Relaxed structures from a DFT study of the etch step (*Si)3Si• + XeF2(g) → (*Si)3SiF + XeF(g) (the dangling bond taking F from XeF2) on Si(111), with one H on each top Si atom

They can include metastable forms, forms that only their symmetry keeps from distorting, and reference structures, such as a clean host or a free molecule. Many lattices were held, and may come from another functional. Learned potentials proposed many of the starting structures, and made any amorphous part.

A slab (2 F, 17 H, 54 Si and 1 Xe atoms, net moment 1 μB), relaxed in r2SCAN+rVV10 with the first 27 atoms held:
74
Lattice="11.531 0 0 -5.7655 9.9861 0 0 0 27.5" pbc="T T F"
H 1.922 1.11 6
H 5.765 1.11 6
H 9.609 1.11 6
H 0 4.438 6
H 3.844 4.438 6
H 7.687 4.438 6
H -1.922 7.767 6
H 1.922 7.767 6
H 5.766 7.767 6
Si 1.922 1.11 7.496
Si 5.765 1.11 7.496
Si 9.609 1.11 7.496
Si 0 4.438 7.496
Si 3.844 4.438 7.496
Si 7.687 4.438 7.496
Si -1.922 7.767 7.496
Si 1.922 7.767 7.496
Si 5.766 7.767 7.496
Si 0 0 8.28
Si 3.844 0 8.28
Si 7.687 0 8.28
Si -1.922 3.329 8.28
Si 1.922 3.329 8.28
Si 5.766 3.329 8.28
Si -3.844 6.657 8.28
Si 0 6.657 8.28
Si 3.844 6.657 8.28
Si -1.918 3.333 10.623
Si 1.909 3.32 10.638
Si 5.752 3.336 10.609
Si -3.836 6.659 10.629
Si 0.006 6.654 10.627
Si 3.845 6.672 10.638
Si -5.763 9.984 10.636
Si -1.92 9.979 10.629
Si 1.92 9.981 10.623
Si -0.02 2.208 11.445
Si 3.847 2.216 11.399
Si 7.684 2.221 11.36
Si -1.915 5.547 11.416
Si 1.93 5.543 11.411
Si 5.77 5.546 11.399
Si -3.841 8.875 11.426
Si 0.004 8.871 11.416
Si 3.843 8.899 11.445
Si 3.891 2.198 13.742
Si 7.646 2.242 13.671
Si 5.807 5.517 13.742
Si 0.015 2.223 13.806
Si -1.899 5.544 13.766
Si 1.941 5.536 13.761
Si -3.843 8.875 13.78
Si 0.014 8.857 13.765
Si 3.847 8.86 13.807
Si 1.972 1.12 14.521
Si 5.814 1.087 14.516
Si 3.877 4.419 14.49
Si 7.73 4.407 14.516
Si 5.781 7.718 14.521
Si -1.915 7.763 14.531
Si 0.021 4.443 14.55
Si 1.927 7.746 14.55
Si 10.104 0.823 15.027
H 2.004 1.137 16.013
H 5.82 1.115 16.006
F 8.96 1.483 15.976
H 7.707 4.386 16.007
H 0.018 4.467 16.044
H 1.905 7.736 16.044
H 5.782 7.68 16.013
H -1.909 7.76 16.026
H 11.022 0.293 16.08
F 3.869 4.424 16.11
Xe 6.083 3.155 18.646

A slab (2 F, 17 H, 54 Si and 1 Xe atoms, net moment 1 μB), relaxed in r2SCAN+rVV10 with the first 27 atoms held:
74
Lattice="11.531 0 0 -5.7655 9.9861 0 0 0 27.5" pbc="T T F"
H 1.922 1.11 6
H 5.765 1.11 6
H 9.609 1.11 6
H 0 4.438 6
H 3.844 4.438 6
H 7.687 4.438 6
H -1.922 7.767 6
H 1.922 7.767 6
H 5.766 7.767 6
Si 1.922 1.11 7.496
Si 5.765 1.11 7.496
Si 9.609 1.11 7.496
Si 0 4.438 7.496
Si 3.844 4.438 7.496
Si 7.687 4.438 7.496
Si -1.922 7.767 7.496
Si 1.922 7.767 7.496
Si 5.766 7.767 7.496
Si 0 0 8.28
Si 3.844 0 8.28
Si 7.687 0 8.28
Si -1.922 3.329 8.28
Si 1.922 3.329 8.28
Si 5.766 3.329 8.28
Si -3.844 6.657 8.28
Si 0 6.657 8.28
Si 3.844 6.657 8.28
Si 3.845 0.002 10.638
Si 1.927 3.33 10.628
Si 5.762 3.33 10.628
Si 9.61 3.312 10.609
Si 0.007 6.661 10.623
Si 3.844 6.665 10.627
Si 7.683 6.66 10.622
Si -5.751 9.979 10.638
Si 1.911 9.979 10.638
Si 0.002 2.222 11.401
Si 3.845 2.221 11.43
Si 7.688 2.223 11.401
Si -1.92 5.544 11.356
Si 1.928 5.55 11.41
Si 5.763 5.55 11.41
Si -3.824 8.866 11.447
Si -0.016 8.868 11.447
Si 3.846 8.884 11.417
Si -0.007 2.25 13.741
Si 7.702 2.251 13.741
Si -1.919 5.507 13.667
Si 3.847 2.203 13.789
Si 1.929 5.563 13.761
Si 5.765 5.565 13.76
Si -3.851 8.871 13.809
Si 0.015 8.873 13.81
Si 3.847 8.898 13.767
Si 1.889 1.133 14.53
Si 5.807 1.134 14.532
Si 9.614 1.139 14.517
Si 3.848 4.438 14.507
Si -0.007 4.475 14.509
Si 7.7 4.475 14.509
Si 1.944 7.775 14.547
Si 5.75 7.776 14.547
Si -1.918 8.235 14.997
H -1.914 6.978 15.798
H 9.613 1.146 16.012
H 1.828 1.165 16.018
H 5.866 1.166 16.02
H -0.051 4.476 16.001
H 7.743 4.479 16.002
H 1.958 7.76 16.04
H 5.736 7.761 16.041
F 3.848 4.472 16.125
F -1.92 9.329 16.211
Xe 3.868 1.983 18.676
